Relaxed surfaces of N3Ni10In5Pd5 (P4/mmm)

Miller indices refer to the conventional cell with roughly a = 3.9 Å, c = 19.5 Å. A slab's termination, or an adsorbate's site, needn't be the most stable one. Unless it was free, the lattice is the bulk crystal's, which may come from another functional.

A (001) slab (5 In, 3 N, 10 Ni and 5 Pd atoms), relaxed in r2SCAN with the first 8 atoms held:
23
Lattice="3.865 0 0 0 3.865 0 0 0 32.1021" pbc="T T F"
Ni 1.932 1.932 12.843
In 0 0 12.976
Pd 1.932 0 14.9
Pd 0 1.932 14.9
In 0 0 17.008
Pd 1.932 1.932 17.008
Pd 1.932 0 19.117
Pd 0 1.932 19.117
N 1.932 1.932 7.169
Ni 1.932 0 7.268
Ni 0 1.932 7.268
In 0 0 9.059
Ni 1.932 1.932 9.092
Ni 1.932 0 10.988
Ni 0 1.932 10.988
N 1.932 1.932 10.993
In 0 0 21.038
Ni 1.932 1.932 21.144
Ni 1.932 0 22.991
Ni 0 1.932 22.991
N 1.932 1.932 22.987
Ni 1.932 1.932 24.795
In 0 0 25.091

A (001) slab (5 In, 3 N, 10 Ni and 5 Pd atoms), relaxed in r2SCAN with the first 9 atoms held:
23
Lattice="3.865 0 0 0 3.865 0 0 0 32.1206" pbc="T T F"
Ni 1.932 0 12.908
Ni 0 1.932 12.908
N 1.932 1.932 12.903
Ni 1.932 1.932 14.761
In 0 0 14.894
Pd 1.932 0 16.818
Pd 0 1.932 16.818
In 0 0 18.927
Pd 1.932 1.932 18.927
In 0 0 6.965
Ni 1.932 1.932 7.275
Ni 1.932 0 9.097
Ni 0 1.932 9.097
N 1.932 1.932 9.087
In 0 0 10.986
Ni 1.932 1.932 11.005
Pd 1.932 0 21.036
Pd 0 1.932 21.036
In 0 0 22.963
Ni 1.932 1.932 23.072
Ni 1.932 0 24.817
Ni 0 1.932 24.817
N 1.932 1.932 24.93

A (115) slab (25 In, 15 N, 50 Ni and 25 Pd atoms), relaxed in r2SCAN with the first 26 atoms held:
115
Lattice="5.4659 0 0 2.733 23.9562 0 0 0 25.7016" pbc="T T F"
N 5.466 17.721 11.728
N 2.733 22.413 11.659
N 2.733 13.029 11.797
Ni 2.733 23.939 12.72
In 2.733 0.092 12.795
Pd 1.366 2.452 12.771
Pd 4.099 2.452 12.771
In 2.733 19.293 12.821
Ni 5.466 19.296 12.823
Ni 4.099 21.638 12.785
Ni 6.832 21.638 12.785
Pd 2.733 4.963 12.851
In 5.466 4.963 12.851
Pd 1.366 7.474 12.931
Pd 4.099 7.474 12.931
In 2.733 9.834 12.906
Ni 4.099 12.245 12.917
Ni 6.832 12.245 12.917
Ni 2.733 14.586 12.879
In 5.466 14.589 12.881
Ni 4.099 16.941 12.851
Ni 6.832 16.941 12.851
Ni 5.466 9.943 12.982
N 5.466 20.854 13.904
N 5.466 11.47 14.042
N 2.733 16.162 13.973
N 5.466 20.595 7.661
N 5.466 1.759 7.816
In 2.733 13.102 8.119
In 5.466 17.52 8.056
In 2.733 3.417 8.22
In 2.733 22.283 8.217
Ni 5.466 3.42 8.269
Pd 1.347 5.782 8.3
Pd 4.119 5.782 8.3
In 5.466 8.264 8.257
Ni 5.466 22.24 8.349
Ni 1.229 0.65 8.442
Ni 4.237 0.65 8.442
Pd 2.733 8.272 8.361
Pd 1.377 10.756 8.431
Pd 4.089 10.756 8.431
Ni 4.019 19.957 8.386
Ni 6.913 19.957 8.386
Ni 2.733 17.578 8.546
Ni 5.466 13.041 8.62
Ni 4.044 15.348 8.625
Ni 6.887 15.348 8.625
N 5.466 23.89 9.36
N 5.466 14.597 9.538
N 2.733 19.164 9.495
Ni 2.733 1.548 10.364
Pd 1.369 4.044 10.499
Pd 4.097 4.044 10.499
In 5.466 1.677 10.604
In 2.733 6.579 10.581
Pd 5.466 6.593 10.603
Ni 4.117 18.502 10.645
Ni 6.815 18.502 10.645
Ni 2.733 20.819 10.62
In 5.466 20.82 10.59
Ni 4.11 23.17 10.58
Ni 6.822 23.17 10.58
Pd 1.365 9.083 10.667
Pd 4.101 9.083 10.667
In 5.466 11.412 10.685
Ni 2.733 11.562 10.669
Ni 4.115 13.802 10.732
Ni 6.817 13.802 10.732
In 2.733 16.147 10.689
Ni 5.466 16.129 10.702
Pd 1.365 0.839 15.037
Pd 4.101 0.839 15.037
Ni 4.11 15.398 15.031
Ni 6.821 15.398 15.031
In 5.466 17.736 15.016
Ni 2.733 17.766 14.977
Ni 4.084 20.073 14.973
Ni 6.847 20.073 14.973
Ni 5.466 22.314 15.035
In 2.733 22.461 15.017
In 2.733 3.345 15.123
Pd 5.466 3.336 15.098
In 5.466 8.255 15.111
Ni 1.375 10.677 15.088
Ni 4.091 10.677 15.088
In 2.733 13.052 15.079
Ni 5.466 13.074 15.055
Pd 1.37 5.891 15.21
Pd 4.096 5.891 15.21
Ni 2.733 8.391 15.365
N 5.466 14.672 16.234
N 2.733 19.249 16.181
N 2.733 10.015 16.359
Ni 4.038 13.913 17.13
Ni 6.894 13.913 17.13
Ni 5.466 16.272 17.141
Ni 4.142 18.472 17.088
Ni 6.79 18.472 17.088
Ni 2.733 20.809 17.082
Ni 2.733 11.651 17.202
Pd 2.733 1.644 17.345
Ni 1.21 9.395 17.268
Ni 4.256 9.395 17.268
Pd 4.112 23.103 17.268
Pd 6.82 23.103 17.268
In 5.466 1.649 17.439
Pd 1.344 4.142 17.398
Pd 4.122 4.142 17.398
Ni 5.466 6.569 17.423
In 2.733 6.491 17.495
In 5.466 20.74 17.575
In 5.466 11.78 17.706
In 2.733 16.217 17.663
N 5.466 8.247 17.844

A (101) slab (15 In, 9 N, 30 Ni and 15 Pd atoms), relaxed in r2SCAN with the first 28 atoms held:
69
Lattice="3.865 0 0 0 20.0527 0 0 0 26.8011" pbc="T T F"
Ni 0 2.631 11.292
N 1.932 2.626 11.291
In 0 12.866 11.333
Ni 1.932 4.449 11.65
Ni 1.932 14.814 11.716
Pd 0 6.468 12.046
In 0 16.684 12.083
Pd 1.932 8.536 12.452
Ni 1.932 18.563 12.452
In 0 0.389 12.821
Pd 0 10.605 12.859
Ni 1.932 2.259 13.189
Ni 1.932 12.624 13.255
In 0 4.207 13.571
Ni 0 14.442 13.612
N 1.932 14.447 13.613
Pd 1.932 6.095 13.942
Ni 1.932 16.308 13.979
In 0 8.164 14.349
Ni 0 18.19 14.349
N 1.932 18.19 14.349
Ni 1.932 0.02 14.718
Pd 1.932 10.233 14.755
Ni 0 1.886 15.085
N 1.932 1.881 15.084
In 0 12.121 15.126
Ni 1.932 3.704 15.442
Ni 1.932 14.069 15.509
Pd 1.932 12.068 7.256
In 0 13.874 7.432
Ni 1.932 15.691 8.108
In 0 17.553 8.09
Pd 1.932 9.503 8.659
In 0 1.179 8.81
Ni 1.932 19.323 8.808
Pd 0 11.476 9.021
Ni 1.932 2.947 9.506
Ni 1.932 13.427 9.467
In 0 4.936 9.696
Ni 0 15.23 9.864
N 1.932 15.242 9.874
Pd 1.932 6.836 10.071
Ni 1.932 17.086 10.274
In 0 8.885 10.434
Ni 0 18.96 10.57
N 1.932 18.959 10.591
Pd 1.932 10.985 10.941
Ni 1.932 0.765 10.996
Pd 0 5.718 15.865
In 0 15.939 15.863
Ni 1.932 17.796 16.22
Pd 1.932 7.801 16.338
In 0 19.645 16.59
Pd 0 9.852 16.775
Ni 1.932 1.425 16.929
Ni 1.932 11.96 16.9
In 0 3.42 17.326
Ni 0 13.742 17.287
N 1.932 13.713 17.401
Ni 1.932 15.587 17.631
Pd 1.932 5.337 17.832
Ni 0 17.425 18.037
N 1.932 17.41 18.112
In 0 7.274 18.211
Ni 1.932 19.278 18.359
Ni 0 1.094 18.717
N 1.932 1.036 18.835
Ni 1.932 2.831 19.044
Pd 0 4.624 19.659
